Relaxed structures: P213 ZrOS(110) on P42/mnm SnO2(100)

1 cell of ZrOS(110) on 3 of SnO2(100), with [001] along [01-1]; the film is strained by +2.0% and −2.8% in the plane and +0.6% along its normal. The learned potential PET-MAD placed the film on the substrate, for up to three pairs of terminations. DFT then relaxed up to 6 Å on each side of the interface, with the rest of the substrate held and the rest of the film rigid, and the same atoms of each slab alone.

The interface (68 O, 20 S, 24 Sn and 20 Zr atoms), relaxed in r2SCAN+rVV10:
132
Lattice="3.2048 4.7519 0 -6.4097 4.7519 0 0 0 53.76" pbc="T T F"
O -0.001 1.725 7.238
O -3.206 6.477 7.238
O -0.001 6.477 7.238
Sn -1.603 2.321 8.272
Sn -4.808 7.073 8.272
Sn -1.603 7.073 8.272
O -3.205 3.425 9.131
O 0 3.425 9.131
O -3.205 8.177 9.131
O -4.809 5.725 9.789
O -1.604 5.725 9.789
O 1.601 5.725 9.789
Sn -0.001 0.005 10.674
Sn -3.206 4.757 10.674
Sn -0.001 4.757 10.674
O -4.809 3.822 11.582
O -1.604 3.822 11.582
O 1.601 3.822 11.582
O 0 1.451 12.133
O -3.205 6.203 12.133
O 0 6.203 12.133
Sn -1.602 2.376 13.046
Sn 1.602 2.376 13.046
Sn -1.602 7.128 13.046
O -3.205 3.299 13.97
O 0 3.3 13.97
O -3.205 8.052 13.97
O -4.807 5.676 14.498
O -1.602 5.676 14.498
O 1.602 5.676 14.498
Sn 0 0 15.422
Sn -3.205 4.752 15.422
Sn 0 4.752 15.422
O -4.807 3.828 16.346
O -1.602 3.828 16.346
O 1.602 3.828 16.346
O 0 1.452 16.874
O -3.205 6.204 16.874
O 0 6.204 16.874
Sn -1.602 2.376 17.798
Sn 1.602 2.376 17.798
Sn -1.602 7.128 17.798
O -3.205 3.299 18.721
O 0 3.3 18.721
O -3.205 8.052 18.721
O -4.807 5.676 19.25
O -1.602 5.676 19.25
O 1.602 5.676 19.25
Sn 0 0 20.174
Sn -3.205 4.752 20.174
Sn 0 4.752 20.174
O -4.804 3.812 21.092
O -1.588 3.824 21.09
O 1.601 3.847 21.103
O 0.037 1.482 21.603
O 0.008 6.207 21.609
O -3.194 6.173 21.651
Sn -1.576 2.361 22.529
Sn 1.617 2.41 22.551
Sn -1.581 7.088 22.562
O -3.164 3.283 23.439
O -3.173 8.052 23.41
O -0.015 3.228 23.585
O 1.639 5.589 23.885
O -1.528 5.492 23.983
O -4.783 5.742 24.013
Sn -3.24 4.741 24.873
Sn -6.38 4.775 24.873
Sn 0.076 4.715 25.024
O -4.805 3.608 25.505
O 1.715 3.811 25.819
O -2.694 5.768 26.427
S 0.496 6.723 26.43
O -0.507 3.926 27.08
S 0.366 0.798 27.274
Zr -1.953 7.436 27.308
Zr 1.356 4.318 27.926
O -3.781 7.463 28.21
O -3.754 3.84 28.455
Zr -1.804 3.159 28.587
Zr -4.194 5.732 29.267
S -1.639 5.76 29.34
O 1.352 5.917 29.262
S 0.414 3.094 29.974
S -2.78 9.028 30.63
S -2.772 3.092 31.277
Zr 1.264 5.393 31.278
O -3.805 6.142 31.283
Zr -1.923 6.74 31.903
O -0.614 5.137 32.076
O -0.603 1.578 32.565
Zr -5.128 5.512 32.764
Zr -1.025 3.496 33.319
S 1.522 3.502 33.327
O -1.812 8.251 33.33
S -2.771 5.5 34.006
S 0.436 6.667 34.694
O -0.614 3.799 35.35
Zr -1.925 7.74 35.344
S 0.435 0.71 35.351
Zr 1.279 4.37 35.947
O -3.819 7.513 36.136
O -3.808 3.954 36.624
Zr -1.924 3.136 36.824
Zr -4.23 5.872 37.379
S -1.683 5.878 37.386
O 1.393 5.875 37.39
S 0.434 3.124 38.066
S -2.769 9.043 38.753
S -2.769 3.086 39.41
Zr 1.28 5.364 39.404
O -3.819 6.175 39.409
Zr -1.926 6.746 40.007
O -0.614 5.137 40.195
O -0.603 1.578 40.684
Zr -5.128 5.512 40.883
Zr -0.993 3.499 41.444
S 1.523 3.506 41.435
O -1.795 8.242 41.444
S -2.775 5.481 42.171
S 0.437 6.671 42.791
S 0.435 0.688 43.411
O -0.601 3.777 43.5
Zr -1.868 7.713 43.454
Zr 1.242 4.453 44.196
O -3.771 7.601 44.191
Zr -1.908 3.093 44.924
O -3.921 3.825 44.92
Zr -4.233 5.939 45.195
O 1.33 5.956 45.464
S -1.845 5.755 45.709
S 0.562 2.886 46.236

The strained slab of P213 ZrOS(110) alone (20 O, 20 S and 20 Zr atoms), relaxed in r2SCAN+rVV10:
60
Lattice="3.2048 4.7519 0 -6.4097 4.7519 0 0 0 33.6" pbc="T T F"
S 0.466 6.621 6.967
S -5.697 5.168 7.426
O -0.182 3.662 7.707
Zr -1.549 7.673 7.955
Zr 1.571 4.292 8.296
O -3.6 7.29 8.278
Zr -1.526 3.062 9.001
O -3.431 3.951 9.001
Zr -3.987 5.834 9.682
S -1.405 5.823 9.746
O 1.705 5.812 9.671
S 0.751 3.046 10.413
S -2.491 8.948 11.019
S -2.468 3.01 11.707
Zr 1.567 5.314 11.696
O -3.531 6.089 11.714
Zr -1.629 6.668 12.322
O -0.318 5.064 12.493
O -0.306 1.504 12.982
Zr -4.832 5.438 13.181
Zr -0.729 3.422 13.736
S 1.818 3.428 13.744
O -1.516 8.177 13.747
S -2.475 5.426 14.423
S -2.473 1.842 15.111
O -0.318 3.725 15.767
S -5.678 5.388 15.768
Zr -1.629 7.666 15.761
Zr 1.575 4.296 16.365
O -3.523 7.44 16.553
O -3.511 3.88 17.041
Zr -1.627 3.062 17.241
Zr -3.934 5.798 17.796
S -1.387 5.804 17.804
O 1.689 5.801 17.807
S 0.73 3.051 18.483
S -5.677 4.218 19.171
S -2.473 3.012 19.828
Zr 1.576 5.291 19.821
O -3.523 6.101 19.827
Zr -1.63 6.672 20.424
O -0.318 5.064 20.612
O -0.306 1.504 21.101
Zr -4.832 5.438 21.301
Zr -0.697 3.425 21.861
S 1.82 3.433 21.852
O -1.499 8.168 21.861
S -2.478 5.407 22.588
S -2.472 1.845 23.208
S -5.678 5.366 23.828
O -0.305 3.704 23.917
Zr -1.571 7.64 23.872
Zr 1.538 4.379 24.613
O -3.474 7.527 24.608
Zr -1.612 3.019 25.341
O -3.625 3.751 25.337
Zr -3.937 5.865 25.613
O 1.626 5.883 25.881
S -1.549 5.681 26.126
S 0.858 2.812 26.653
